Relaxed structures from a DFT study of an O vacancy near the interface of amorphous SiO2 on amorphous InGaZnO4 (model 2)

They can include metastable forms and reference structures, such as a clean host or a free molecule. Learned potentials proposed many of the starting structures, and made any amorphous part.

A periodic cell (Ga20In20O149Si35Zn20, charge +1, net moment 1 μB), relaxed in r2SCAN:
244
Lattice="11 0 0 0 11 0 0 0 26.7144" pbc="T T T"
In 0.02 9.094 0.025
In 8.417 5.857 0.051
Zn 9.03 1.229 0.234
O 7.015 1.515 0.152
O 3.542 9.091 0.151
O 7.264 4.021 0.506
Zn 10.758 3.57 0.585
O 6.736 6.977 0.751
Zn 5.905 0.23 0.935
O 6.829 9.552 0.884
O 9.761 10.611 0.989
Ga 2.572 10.556 1.089
Zn 2.679 7.602 1.226
O 9.762 7.864 1.243
Zn 2.401 2.599 1.716
O 3.986 6.293 1.682
O 4.252 0.111 1.773
O 9.571 2.489 1.816
O 1.454 9.226 1.802
O 1.055 4.13 1.979
O 1.654 0.896 2.135
O 9.087 5.418 2.075
In 8.532 9.271 2.224
Zn 10.747 6.625 2.295
Zn 10.621 0.777 2.393
In 7.907 3.565 2.547
In 5.739 6.757 2.59
O 1.514 6.883 2.942
O 3.542 3.366 2.999
In 2.868 5.291 3.167
O 6.601 2.106 3.256
O 7.489 7.766 3.464
Ga 4.579 10.353 3.453
Ga 1.657 8.66 3.618
O 8.973 10.825 3.563
In 0.042 3.663 3.72
O 6.781 5.176 3.657
O 3.57 8.831 3.678
Ga 8.512 6.098 3.821
O 6.38 10.294 3.774
Zn 4.855 2.467 4.056
Ga 7.422 0.787 4.249
Zn 1.933 0.883 4.221
O 0.193 1.709 4.213
O 9.174 4.2 4.399
O 4.477 6.352 4.401
O 10.083 6.899 4.356
O 3.849 0.705 4.474
O 0.925 10.082 4.602
O 1.551 4.676 5.038
Zn 10.122 0.268 5.119
Zn 6.917 8.831 5.129
Ga 5.76 5.285 5.354
Ga 3.753 7.807 5.432
O 8.6 1.524 5.512
O 1.834 7.868 5.505
O 4.59 3.75 5.61
In 0.301 6.389 5.957
O 5.024 9.135 5.959
Ga 2.772 3.668 6.113
O 6.763 6.914 6.094
O 6.054 1.177 6.178
O 2.336 1.86 6.303
In 8.973 3.398 6.408
Ga 1.069 9.531 6.439
O 8.131 9.787 6.432
In 4.251 0.172 6.507
O 7.033 4.4 6.476
O 10.942 0.036 6.893
O 9.552 5.46 7.039
O 4.114 6.718 6.979
Zn 7.744 0.585 7.078
Zn 6.028 2.865 7.207
O 2.655 9.938 7.257
Ga 0.83 1.56 7.406
Ga 7.804 6.042 7.37
Zn 5.649 7.894 7.443
O 10.813 3.101 7.462
O 10.871 8.377 7.472
Ga 9.111 9.027 7.772
O 2.859 4.116 7.897
O 1.251 6.171 7.868
O 8.008 2.227 8.108
Ga 3.083 5.972 8.273
Zn 0.046 4.696 8.508
O 8.099 7.684 8.525
O 4.365 0.634 8.6
Zn 3.277 2.471 8.861
O 5.432 3.079 9.019
O 7.187 5.355 9.033
O 5.367 8.783 9.041
O 1.59 1.382 9.074
In 3.491 9.7 9.145
Ga 0.596 7.571 9.155
O 2.49 7.719 9.575
O 10.466 6.174 9.714
O 4.215 5.801 9.771
Ga 8.517 2.446 9.853
Ga 5.667 4.656 9.903
Ga 8.693 5.795 10.024
Zn 9.653 10.346 10.019
O 9.901 1.24 10.066
In 5.258 1.319 10.396
O 0.024 8.959 10.445
Ga 0.591 1.862 10.519
In 6.805 8.61 10.462
O 9.075 4.044 10.625
O 3.645 2.583 10.817
O 0.933 3.655 10.905
O 3.255 10.488 11.027
O 7.254 1.878 11.113
Ga 3.645 7.008 11.137
O 8.023 6.957 11.276
O 5.852 10.494 11.326
O 8.461 9.636 11.448
Ga 2.647 3.801 11.661
O 5.993 4.671 11.715
In 1.421 9.933 11.751
O 5.323 7.746 11.857
Zn 10.485 4.515 11.994
O 0.771 0.944 12.097
O 2.955 5.579 12.208
In 9.632 8.003 12.31
O 2.712 8.17 12.343
In 7.361 0.197 12.566
Zn 7.026 3.286 12.589
O 10.771 6.303 12.606
In 4.29 9.631 12.738
In 6.743 6.27 12.858
Zn 1.43 6.936 13.191
O 2.574 3.321 13.434
O 0.264 8.978 13.383
O 6.152 1.869 13.547
O 8.073 4.633 13.617
O 10.329 3.356 13.689
O 2.385 10.447 13.804
O 8.863 0.475 13.857
In 0.952 1.978 13.89
O 8.17 7.543 13.867
O 5.605 10.482 14.12
In 3.447 4.998 14.255
O 5.252 6.167 14.395
Si 1.106 9.812 14.536
Si 9.17 3.992 14.661
Si 5.576 0.984 14.781
O 0.117 0.025 15.014
O 2.139 6.441 15.072
Si 9.475 10.866 15.188
O 4.103 1.46 15.251
Si 8.137 8.024 15.416
O 8.306 2.932 15.524
O 9.041 9.345 15.464
O 3.989 8.185 15.576
O 1.616 2.425 15.736
Si 5.27 7.199 15.688
O 9.872 4.953 15.784
O 6.55 8.147 15.757
O 1.415 8.868 15.795
O 6.547 1.076 16.082
O 3.883 3.939 16.148
Si 2.498 7.706 16.054
Si 3.137 2.376 16.153
O 9.132 0.673 16.531
Si 7.94 1.753 16.56
O 8.694 7.066 16.561
O 5.094 6.186 16.936
Si 9.395 5.739 17.129
Si 4.663 4.707 17.424
O 2.561 7.463 17.631
O 3.162 1.946 17.692
O 5.941 3.866 17.85
O 8.33 4.892 17.986
O 7.9 2.278 18.08
O 10.556 6.188 18.158
O 0.738 0.784 18.406
Si 7.393 3.725 18.568
O 3.647 4.809 18.645
Si 2.004 1.771 18.802
Si 2.577 7.911 19.192
O 1.387 3.191 19.261
O 9.842 9.786 19.258
O 2.997 9.45 19.439
Si 10.848 0.049 19.563
Si 10.851 6.563 19.72
O 1.123 7.55 19.769
O 2.872 1.078 19.983
O 3.644 7.034 20.007
Si 3.806 5.444 20.14
O 7.343 3.791 20.169
O 9.943 1.148 20.361
O 9.68 7.437 20.44
O 0.133 5.164 20.508
Si 2.552 10.59 20.52
Si 9.277 9.001 20.61
O 0.955 10.477 20.612
Si 1.26 4.002 20.659
O 5.276 5.252 20.7
O 2.666 4.732 21.026
O 7.686 9.069 20.973
Si 6.484 4.447 21.378
Si 9.398 0.608 21.799
O 0.984 2.884 21.792
O 9.816 9.992 21.841
O 7.774 0.568 21.889
O 3.181 10.471 21.975
O 7.353 5.476 22.236
Si 7.234 10.047 22.22
O 5.824 3.272 22.259
O 5.643 9.918 22.317
O 10.041 1.531 22.955
Si 4.384 10.635 23.016
Si 0.46 2.29 23.189
O 8.809 7.441 23.346
O 4.835 1.135 23.395
O 9.635 5.033 23.387
Si 8.264 5.91 23.496
Si 5.279 2.659 23.623
O 7.833 9.769 23.712
O 1.391 1.252 24.038
O 3.937 3.408 24.198
O 0.468 3.51 24.237
O 0.961 6.041 24.276
Si 8.874 8.703 24.36
O 3.877 9.944 24.376
Si 10.789 4.937 24.486
O 6.447 2.855 24.746
O 3.237 7.374 24.821
O 10.312 9.214 24.813
O 7.557 5.669 24.901
Si 2.065 6.411 25.4
O 5.597 8.375 25.449
Si 4.012 8.694 25.374
Si 1.22 1.307 25.661
Si 3.469 3.569 25.731
O 8.176 8.211 25.777
O 2.748 4.997 25.943
O 10.243 4.965 26.038
O 10.804 1.873 26.215
O 2.397 2.395 26.267
O 1.541 10.841 26.261
Si 6.382 2.969 26.364
Si 6.757 8.311 26.538
O 1.308 7.197 26.596
O 4.775 3.231 26.681

A periodic cell (Ga20In20O149Si35Zn20, charge +1, net moment 1 μB), relaxed in r2SCAN:
244
Lattice="11 0 0 0 11 0 0 0 26.7144" pbc="T T T"
In 0.014 9.063 0.048
O 7.008 1.482 0.139
In 8.409 5.817 0.065
Zn 9.029 1.192 0.228
O 3.537 9.064 0.151
O 7.263 3.985 0.515
Zn 10.746 3.54 0.599
O 6.738 6.947 0.769
Zn 5.904 0.204 0.938
O 6.819 9.518 0.905
O 9.756 10.581 1.004
Ga 2.57 10.532 1.089
Zn 2.676 7.574 1.227
O 9.759 7.838 1.283
Zn 2.384 2.588 1.708
O 3.982 6.268 1.701
O 4.254 0.068 1.78
O 9.556 2.447 1.805
O 1.456 9.2 1.807
O 1.038 4.11 1.999
O 1.657 0.877 2.13
O 9.081 5.38 2.095
In 8.518 9.242 2.25
Zn 10.731 6.582 2.331
Zn 10.619 0.761 2.393
In 7.906 3.512 2.559
In 5.735 6.724 2.607
O 1.502 6.856 2.941
O 3.512 3.338 3.018
In 2.855 5.272 3.186
O 6.598 2.056 3.275
O 7.484 7.715 3.501
Ga 4.575 10.297 3.454
Ga 1.646 8.618 3.624
O 8.958 10.785 3.588
O 6.769 5.129 3.656
O 3.556 8.784 3.701
In 0.058 3.659 3.766
Ga 8.509 6.048 3.84
O 6.373 10.234 3.793
Zn 4.84 2.424 4.042
Zn 1.945 0.86 4.208
O 0.2 1.686 4.207
Ga 7.396 0.737 4.296
O 9.165 4.144 4.415
O 4.453 6.303 4.426
O 10.078 6.806 4.435
O 3.86 0.66 4.471
O 0.94 10.052 4.6
Zn 10.142 0.236 5.11
O 1.537 4.671 5.086
Zn 6.882 8.77 5.163
Ga 5.744 5.211 5.334
O 8.616 1.457 5.534
O 1.804 7.807 5.537
Ga 3.722 7.757 5.457
O 4.586 3.695 5.617
O 5.008 9.073 5.983
Ga 2.767 3.645 6.121
In 0.253 6.353 6.113
O 6.681 6.831 6.135
O 6.087 1.109 6.168
O 2.363 1.827 6.286
In 9.01 3.332 6.411
O 7.042 4.312 6.434
Ga 1.083 9.498 6.431
In 4.266 0.129 6.502
O 8.089 9.706 6.484
O 10.952 10.992 6.896
O 4.002 6.705 7.033
Zn 7.772 0.527 7.107
Zn 6.047 2.795 7.213
O 9.537 5.384 7.178
Ga 7.736 5.899 7.342
O 2.661 9.924 7.26
Ga 0.871 1.506 7.389
O 10.852 3.038 7.421
O 10.884 8.309 7.411
Zn 5.573 7.818 7.491
Ga 9.132 8.947 7.768
O 2.822 4.115 7.895
O 8.014 2.214 8.09
O 1.088 6.083 8.171
Ga 3.001 5.953 8.351
O 8.177 7.534 8.484
O 4.396 0.63 8.59
Zn 0.039 4.49 8.713
Zn 3.321 2.486 8.849
O 5.421 3.068 9.01
O 1.635 1.414 9.063
O 7.172 5.307 9.056
O 5.41 8.802 9.053
Ga 0.672 7.76 9.204
In 3.498 9.726 9.161
O 2.579 7.731 9.554
Ga 8.585 2.626 9.779
O 4.184 5.76 9.811
Ga 8.723 6.132 9.823
Ga 5.66 4.642 9.924
Zn 9.804 10.454 9.881
O 0.497 9.517 9.997
O 9.917 1.379 10.094
O 9.454 4.307 10.144
O 10.347 6.994 10.228
In 5.265 1.323 10.418
Ga 0.64 1.932 10.49
In 6.803 8.708 10.525
O 3.66 2.603 10.82
O 0.995 3.763 10.793
O 7.343 2.09 11.075
Ga 3.656 7.046 11.137
O 3.446 10.548 11.066
O 7.889 6.987 11.248
O 8.644 9.655 11.319
O 6.033 10.58 11.339
Ga 2.697 3.865 11.634
In 1.524 10.078 11.721
O 5.906 4.68 11.756
Zn 10.545 4.608 11.924
O 5.293 7.814 11.887
O 0.852 1.061 12.077
O 2.953 5.634 12.222
In 9.651 7.896 12.222
O 2.684 8.219 12.307
In 7.62 0.34 12.39
Zn 6.921 3.32 12.669
O 10.758 6.248 12.847
In 6.705 6.301 12.847
In 4.319 9.629 12.804
Zn 1.453 6.961 13.175
O 0.239 9.058 13.247
O 2.564 3.362 13.398
O 6.186 1.765 13.469
O 8.081 4.68 13.537
O 10.325 3.399 13.605
O 8.972 0.614 13.805
O 8.15 7.587 13.813
O 2.388 10.466 13.783
In 0.946 2.036 13.888
O 5.562 10.42 14.214
In 3.444 5.005 14.261
O 5.254 6.161 14.41
Si 1.085 9.809 14.457
Si 9.176 4.042 14.589
Si 5.601 0.944 14.755
O 0.143 0.03 14.998
O 2.151 6.431 15.075
Si 9.5 10.938 15.144
O 4.147 1.512 15.213
O 8.275 2.983 15.425
Si 8.147 8.072 15.36
O 8.956 9.453 15.378
O 3.991 8.193 15.565
O 1.636 2.441 15.723
Si 5.269 7.199 15.697
O 1.384 8.833 15.694
O 9.864 4.957 15.756
O 6.575 8.106 15.78
O 6.581 1.107 16.047
Si 2.493 7.715 16.03
Si 3.159 2.376 16.139
O 3.873 3.949 16.151
O 9.175 0.767 16.478
Si 7.961 1.823 16.502
O 8.837 7.165 16.478
O 5.062 6.199 16.951
Si 9.398 5.787 17.079
Si 4.638 4.716 17.428
O 2.534 7.512 17.613
O 3.168 1.921 17.672
O 5.913 3.87 17.852
O 8.242 5.017 17.901
O 7.95 2.381 18.012
O 10.549 6.156 18.153
O 0.749 0.769 18.409
Si 7.39 3.8 18.524
O 3.622 4.805 18.65
Si 2.018 1.757 18.794
Si 2.566 7.913 19.185
O 1.401 3.176 19.258
O 9.862 9.77 19.262
O 2.987 9.447 19.452
Si 10.856 0.042 19.569
Si 10.846 6.54 19.711
O 1.118 7.529 19.763
O 2.891 1.072 19.977
O 3.64 7.031 19.987
O 7.363 3.854 20.13
Si 3.793 5.442 20.142
O 9.934 1.133 20.358
O 9.679 7.418 20.434
O 0.124 5.141 20.5
Si 2.559 10.592 20.53
Si 9.286 8.984 20.61
O 0.961 10.493 20.633
Si 1.259 3.986 20.655
O 5.261 5.244 20.709
O 2.654 4.734 21.032
O 7.695 9.05 20.973
Si 6.491 4.451 21.364
Si 9.399 0.59 21.8
O 0.986 2.866 21.789
O 9.821 9.975 21.842
O 7.777 0.546 21.897
O 3.192 10.473 21.983
O 5.858 3.254 22.239
O 7.345 5.476 22.242
Si 7.242 10.023 22.224
O 5.651 9.891 22.318
O 10.044 1.514 22.954
Si 4.401 10.621 23.02
Si 0.463 2.272 23.187
O 4.867 1.119 23.392
O 9.621 5.004 23.4
O 8.817 7.419 23.364
Si 8.258 5.893 23.508
Si 5.304 2.648 23.609
O 7.837 9.744 23.719
O 1.394 1.234 24.036
O 3.955 3.389 24.183
O 0.468 3.491 24.236
O 0.948 6.021 24.281
Si 8.875 8.681 24.378
O 3.899 9.931 24.383
Si 10.781 4.912 24.494
O 6.463 2.848 24.739
O 3.227 7.364 24.811
O 10.311 9.194 24.835
O 7.549 5.654 24.912
Si 2.061 6.392 25.395
Si 4.012 8.673 25.375
O 5.595 8.336 25.464
Si 1.222 1.286 25.659
Si 3.476 3.549 25.715
O 8.175 8.192 25.795
O 2.759 4.98 25.927
O 10.238 4.936 26.047
O 10.806 1.849 26.217
O 2.399 2.381 26.259
O 1.544 10.822 26.261
Si 6.385 2.942 26.358
O 1.308 7.17 26.599
Si 6.754 8.28 26.553
O 4.778 3.207 26.67

A periodic cell (Ga20In20O149Si35Zn20, charge +2), relaxed in r2SCAN:
244
Lattice="11 0 0 0 11 0 0 0 26.7144" pbc="T T T"
In 0.023 9.007 -0.002
In 8.452 5.815 0.08
O 3.548 9.029 0.145
Zn 9.044 1.146 0.198
O 7.028 1.468 0.154
O 7.272 3.967 0.529
Zn 10.775 3.506 0.555
O 6.745 6.917 0.735
Zn 5.902 0.175 0.906
O 6.794 9.481 0.89
O 9.761 10.516 0.94
Ga 2.577 10.482 1.082
Zn 2.697 7.532 1.205
O 9.759 7.759 1.229
Zn 2.412 2.502 1.665
O 3.983 6.208 1.671
O 4.259 0.043 1.778
O 9.614 2.422 1.828
O 1.461 9.151 1.808
O 1.077 4.049 1.97
O 1.652 0.814 2.15
O 9.116 5.31 2.105
In 8.514 9.184 2.184
Zn 10.751 6.55 2.313
Zn 10.621 0.677 2.352
In 7.907 3.445 2.543
In 5.757 6.635 2.557
O 3.544 3.258 2.967
O 1.518 6.802 2.955
In 2.84 5.177 3.111
O 6.639 1.985 3.322
O 7.509 7.636 3.439
Ga 4.604 10.257 3.44
O 8.979 10.772 3.469
Ga 1.681 8.571 3.604
In 0.003 3.526 3.656
O 6.783 5.058 3.654
O 3.586 8.738 3.686
Ga 8.527 5.984 3.822
O 6.392 10.171 3.799
Zn 4.857 2.343 3.99
Zn 1.941 0.804 4.221
O 0.182 1.594 4.25
Ga 7.446 0.641 4.309
O 9.164 4.052 4.426
O 4.489 6.223 4.37
O 10.104 6.752 4.4
O 3.866 0.598 4.487
O 0.946 9.966 4.649
Zn 10.125 0.086 5.046
O 1.538 4.545 5.023
Zn 6.969 8.677 5.119
Ga 5.703 5.102 5.303
Ga 3.807 7.677 5.396
O 1.887 7.739 5.532
O 8.624 1.297 5.613
O 4.565 3.576 5.579
In 0.348 6.228 5.978
O 5.047 8.996 5.975
Ga 2.742 3.498 6.063
O 8.331 9.643 6.141
O 6.804 6.834 6.155
O 6.103 1.003 6.259
O 2.263 1.703 6.3
In 9.041 3.175 6.398
O 7.009 4.215 6.404
Ga 1.21 9.358 6.43
In 4.292 0.045 6.505
O 4.149 6.548 6.939
O 10.877 10.844 6.964
O 9.578 5.306 7.053
Zn 7.689 0.364 7.245
Ga 7.806 5.716 7.182
Zn 6.054 2.696 7.258
O 2.692 9.916 7.309
Ga 0.791 1.43 7.446
O 10.838 3.002 7.524
Zn 5.606 7.755 7.49
O 10.954 8.314 7.51
Ga 9.518 9.482 7.491
O 2.882 3.964 7.842
O 1.275 6.086 7.946
O 8.012 2.195 8.113
Ga 3.091 5.789 8.203
O 4.406 0.695 8.61
Zn 0.022 4.638 8.616
Zn 3.206 2.347 8.838
O 8.364 9.959 8.844
O 7.178 5.779 8.934
O 5.414 8.787 9.02
O 1.557 1.242 9.109
O 5.596 3.198 9.052
Ga 0.609 7.608 9.231
In 3.541 9.753 9.212
O 10.361 6.283 9.614
O 4.166 5.857 9.731
O 2.449 7.863 9.658
Ga 5.697 4.826 9.828
Ga 8.491 2.477 9.853
O 9.904 1.34 10.108
Ga 8.658 5.849 10.081
Zn 9.588 10.477 10.3
In 5.292 1.478 10.42
Ga 0.601 1.898 10.528
O 9.069 4.117 10.544
In 6.824 8.931 10.494
O 10.955 9.017 10.509
O 3.614 2.668 10.743
O 0.915 3.731 10.781
Ga 3.616 7.104 11.13
O 3.253 10.554 11.071
O 7.271 1.981 11.17
O 8.011 7.159 11.177
O 5.837 10.659 11.355
Ga 2.627 3.892 11.603
O 6.104 4.828 11.606
O 8.427 9.751 11.726
O 5.306 7.884 11.833
In 1.416 9.965 11.764
Zn 10.486 4.561 11.982
O 0.78 0.998 12.108
O 2.976 5.642 12.174
In 9.629 8.076 12.345
O 2.711 8.232 12.392
O 10.796 6.371 12.502
Zn 7.011 3.409 12.595
In 7.323 0.339 12.685
In 6.711 6.426 12.809
In 4.266 9.719 12.796
Zn 1.401 7.026 13.229
O 2.514 3.396 13.37
O 0.276 9.012 13.427
O 6.068 2.033 13.56
O 8.076 4.739 13.561
O 10.334 3.476 13.669
O 2.377 10.515 13.83
O 8.899 0.739 13.867
In 0.917 2.044 13.893
O 8.192 7.532 13.872
O 5.614 10.622 14.134
In 3.399 5.048 14.245
O 5.222 6.21 14.356
Si 9.155 4.109 14.631
Si 1.103 9.875 14.57
Si 5.533 1.128 14.804
O 0.104 0.09 15.021
O 2.111 6.505 15.075
Si 9.453 0.005 15.164
O 4.041 1.535 15.256
O 8.924 9.498 15.309
Si 8.132 8.109 15.392
O 8.308 3.041 15.494
O 3.98 8.231 15.563
O 1.571 2.54 15.723
O 9.822 5.095 15.749
Si 5.252 7.227 15.663
O 6.542 8.162 15.721
O 1.419 8.939 15.832
O 6.521 1.236 16.087
Si 2.493 7.762 16.07
Si 3.083 2.453 16.168
O 3.836 4.004 16.151
O 9.1 0.761 16.533
Si 7.94 1.879 16.55
O 8.793 7.272 16.576
O 5.074 6.224 16.915
Si 9.366 5.865 17.114
Si 4.626 4.76 17.43
O 2.57 7.496 17.64
O 3.111 1.988 17.69
O 5.895 3.906 17.858
O 8.214 5.067 17.91
O 7.941 2.428 18.058
O 10.539 6.186 18.171
O 0.713 0.799 18.415
Si 7.369 3.851 18.544
O 3.616 4.86 18.655
Si 1.972 1.79 18.817
Si 2.566 7.929 19.21
O 1.353 3.208 19.275
O 9.837 9.789 19.259
O 2.977 9.47 19.454
Si 10.828 0.059 19.574
Si 10.837 6.567 19.731
O 1.109 7.553 19.77
O 2.858 1.098 19.983
O 3.628 7.057 20.036
O 7.35 3.9 20.146
Si 3.775 5.464 20.165
O 9.909 1.148 20.371
O 9.663 7.439 20.444
O 0.103 5.173 20.529
Si 2.537 10.613 20.531
Si 9.263 9.001 20.605
O 0.94 10.507 20.63
Si 1.23 4.011 20.675
O 5.233 5.246 20.746
O 2.633 4.745 21.041
O 7.671 9.063 20.961
Si 6.469 4.458 21.387
Si 9.373 0.597 21.807
O 0.961 2.882 21.802
O 9.797 9.984 21.842
O 7.75 0.553 21.907
O 3.173 10.497 21.984
O 5.858 3.232 22.241
Si 7.218 10.025 22.218
O 7.314 5.472 22.283
O 5.629 9.879 22.318
O 10.027 1.508 22.969
Si 4.384 10.613 23.02
Si 0.449 2.259 23.189
O 4.87 1.098 23.421
O 9.616 4.986 23.404
O 8.812 7.405 23.359
Si 8.257 5.883 23.523
Si 5.313 2.627 23.611
O 7.823 9.737 23.709
O 1.389 1.209 24.023
O 3.965 3.375 24.184
O 0.462 3.462 24.259
O 0.953 5.995 24.268
Si 8.871 8.679 24.354
O 3.873 9.908 24.377
Si 10.783 4.892 24.487
O 6.475 2.832 24.744
O 3.231 7.329 24.805
O 10.317 9.182 24.797
O 7.572 5.649 24.942
Si 2.067 6.356 25.381
O 5.592 8.313 25.432
Si 4.009 8.646 25.355
Si 1.232 1.245 25.643
Si 3.484 3.52 25.712
O 8.181 8.207 25.784
O 2.751 4.944 25.93
O 10.259 4.921 26.05
O 10.818 1.804 26.218
O 2.413 2.337 26.253
O 1.554 10.784 26.257
Si 6.396 2.928 26.359
Si 6.75 8.253 26.519
O 1.316 7.138 26.589
O 4.785 3.181 26.673

A periodic cell (Ga20In20O149Si35Zn20), relaxed in r2SCAN:
244
Lattice="11 0 0 0 11 0 0 0 26.7144" pbc="T T T"
In 0.016 9.088 0.041
O 7.003 1.504 0.141
In 8.408 5.855 0.073
O 3.535 9.094 0.148
Zn 9.024 1.216 0.238
O 7.258 4.012 0.506
Zn 10.731 3.567 0.607
O 6.713 6.976 0.738
O 6.825 9.556 0.881
Zn 5.914 0.242 0.992
O 9.761 10.601 0.987
Ga 2.561 10.56 1.103
Zn 2.67 7.602 1.236
O 9.748 7.855 1.243
Zn 2.363 2.596 1.742
O 3.974 6.29 1.68
O 4.24 0.108 1.784
O 9.541 2.466 1.795
O 1.456 9.219 1.808
O 1.026 4.12 1.998
O 1.636 0.889 2.147
O 9.077 5.402 2.075
In 8.521 9.275 2.234
Zn 10.725 6.621 2.32
Zn 10.591 0.779 2.424
In 7.898 3.537 2.561
In 5.724 6.75 2.592
O 1.504 6.881 2.935
O 3.544 3.377 2.971
In 2.861 5.298 3.187
O 6.587 2.077 3.267
O 7.481 7.746 3.432
Ga 4.572 10.339 3.461
O 6.761 5.148 3.628
Ga 1.665 8.645 3.636
O 8.952 10.844 3.551
O 3.575 8.816 3.69
O 6.374 10.277 3.749
In 0.052 3.673 3.773
Ga 8.488 6.078 3.828
Zn 4.833 2.461 4.036
O 0.176 1.704 4.22
Ga 7.379 0.771 4.322
Zn 1.914 0.87 4.26
O 10.07 6.875 4.342
O 9.155 4.182 4.393
O 4.456 6.332 4.406
O 3.844 0.692 4.487
O 0.913 10.061 4.604
O 1.553 4.686 5.047
Zn 10.094 0.223 5.129
Zn 6.949 8.803 5.117
Ga 5.761 5.254 5.339
O 8.613 1.517 5.53
Ga 3.771 7.792 5.465
O 1.846 7.855 5.51
O 4.585 3.729 5.595
In 0.259 6.45 5.995
O 6.766 6.843 6
O 5.057 9.114 5.968
Ga 2.776 3.677 6.12
O 6.108 1.118 6.168
O 2.33 1.874 6.293
O 8.196 9.766 6.314
In 8.976 3.382 6.416
In 4.285 0.135 6.506
O 7.032 4.356 6.464
Ga 1.046 9.521 6.457
O 10.968 0.05 6.88
O 9.548 5.442 7.018
O 4.153 6.733 7.012
Zn 7.822 0.529 7.119
Zn 6.072 2.811 7.213
O 2.658 9.923 7.239
Ga 7.794 6.022 7.343
Ga 0.841 1.563 7.407
O 10.811 3.095 7.477
Zn 5.75 7.891 7.457
O 10.835 8.355 7.451
O 2.864 4.132 7.899
O 1.25 6.174 7.882
Ga 9.017 9.11 7.852
O 8.017 2.211 8.127
Ga 3.084 5.996 8.281
O 7.909 7.676 8.367
Zn 0.046 4.703 8.489
O 4.358 0.633 8.583
Zn 3.276 2.482 8.859
O 5.417 3.068 9
O 7.213 5.273 9.017
O 1.592 1.398 9.081
Ga 0.558 7.586 9.147
O 5.335 8.781 9.054
In 3.473 9.693 9.135
O 2.475 7.713 9.578
O 10.416 6.172 9.679
O 4.223 5.8 9.776
Ga 8.533 2.424 9.871
Ga 5.667 4.645 9.89
Zn 9.516 10.325 9.861
Ga 8.672 5.733 10.044
O 9.896 1.222 10.138
In 5.258 1.318 10.376
In 6.815 8.651 10.438
Ga 0.582 1.854 10.53
O 10.995 8.932 10.48
O 9.069 4.017 10.687
O 3.66 2.596 10.819
O 0.937 3.65 10.921
O 3.231 10.493 11.012
O 7.24 1.885 11.115
Ga 3.657 7.021 11.13
O 8.024 6.969 11.235
O 5.836 10.518 11.335
O 8.442 9.647 11.496
Ga 2.653 3.803 11.661
O 6.005 4.683 11.705
In 1.398 9.93 11.734
O 5.334 7.761 11.855
Zn 10.5 4.518 12.006
O 0.807 0.952 12.114
O 2.959 5.586 12.202
In 9.652 8.023 12.249
O 2.724 8.178 12.343
In 7.376 0.208 12.561
Zn 7.036 3.297 12.577
O 10.775 6.312 12.594
In 4.289 9.656 12.72
In 6.753 6.295 12.832
Zn 1.428 6.96 13.178
O 2.591 3.332 13.443
O 0.282 8.97 13.401
O 6.169 1.889 13.565
O 8.074 4.642 13.625
O 10.341 3.366 13.707
O 2.404 10.455 13.81
O 8.862 0.523 13.876
In 0.966 1.986 13.891
O 8.199 7.534 13.851
O 5.607 10.494 14.123
In 3.458 5.02 14.237
O 5.266 6.172 14.39
Si 1.125 9.819 14.535
Si 9.171 4 14.663
Si 5.591 0.992 14.783
O 0.129 0.03 15.014
O 2.151 6.457 15.071
Si 9.485 10.884 15.184
O 4.12 1.471 15.262
Si 8.16 8.029 15.391
O 9.039 9.365 15.448
O 8.311 2.946 15.537
O 4.011 8.19 15.59
O 1.624 2.43 15.742
Si 5.29 7.201 15.68
O 6.574 8.143 15.746
O 9.874 4.957 15.794
O 1.441 8.89 15.809
O 6.558 1.077 16.094
Si 3.148 2.392 16.148
O 3.888 3.956 16.145
Si 2.515 7.718 16.052
O 9.148 0.681 16.541
Si 7.952 1.758 16.562
O 8.729 7.094 16.557
O 5.122 6.189 16.935
Si 9.394 5.752 17.128
Si 4.67 4.716 17.418
O 2.574 7.464 17.632
O 3.171 1.969 17.693
O 5.935 3.861 17.861
O 8.31 4.92 17.982
O 7.913 2.292 18.083
O 10.554 6.18 18.171
O 0.745 0.794 18.403
Si 7.394 3.736 18.566
O 3.651 4.828 18.64
Si 2.011 1.784 18.796
Si 2.583 7.917 19.188
O 1.389 3.2 19.264
O 9.852 9.791 19.257
O 3.003 9.457 19.434
Si 10.855 0.057 19.558
Si 10.858 6.567 19.725
O 1.126 7.56 19.764
O 2.879 1.087 19.976
O 3.644 7.043 20.016
Si 3.814 5.453 20.137
O 7.348 3.799 20.17
O 9.947 1.154 20.356
O 9.69 7.445 20.447
O 0.148 5.174 20.521
Si 2.56 10.599 20.513
Si 9.287 9.009 20.611
O 0.963 10.487 20.607
Si 1.271 4.006 20.665
O 5.286 5.263 20.695
O 2.682 4.732 21.026
O 7.695 9.076 20.971
Si 6.486 4.449 21.38
Si 9.403 0.616 21.795
O 0.996 2.884 21.794
O 9.825 10.002 21.837
O 7.779 0.573 21.883
O 3.194 10.481 21.964
O 7.353 5.472 22.245
Si 7.242 10.052 22.222
O 5.813 3.277 22.254
O 5.651 9.919 22.318
O 10.044 1.543 22.948
Si 4.39 10.636 23.017
Si 0.465 2.295 23.193
O 8.798 7.446 23.344
O 4.846 1.134 23.394
O 9.637 5.04 23.391
Si 8.265 5.913 23.507
Si 5.277 2.663 23.625
O 7.847 9.779 23.71
O 1.389 1.251 24.04
O 3.93 3.401 24.197
O 0.471 3.517 24.232
O 0.96 6.043 24.278
Si 8.874 8.703 24.368
O 3.869 9.941 24.366
Si 10.788 4.94 24.496
O 6.447 2.863 24.741
O 3.238 7.375 24.817
O 10.317 9.201 24.817
O 7.562 5.672 24.91
Si 2.066 6.413 25.401
O 5.595 8.387 25.441
Si 4.007 8.698 25.376
Si 1.213 1.308 25.667
Si 3.463 3.564 25.735
O 8.167 8.217 25.775
O 2.75 4.998 25.937
O 10.239 4.962 26.041
O 10.794 1.876 26.204
O 2.388 2.397 26.267
O 1.538 10.843 26.264
Si 6.379 2.963 26.364
Si 6.748 8.316 26.539
O 1.309 7.199 26.593
O 4.772 3.224 26.674
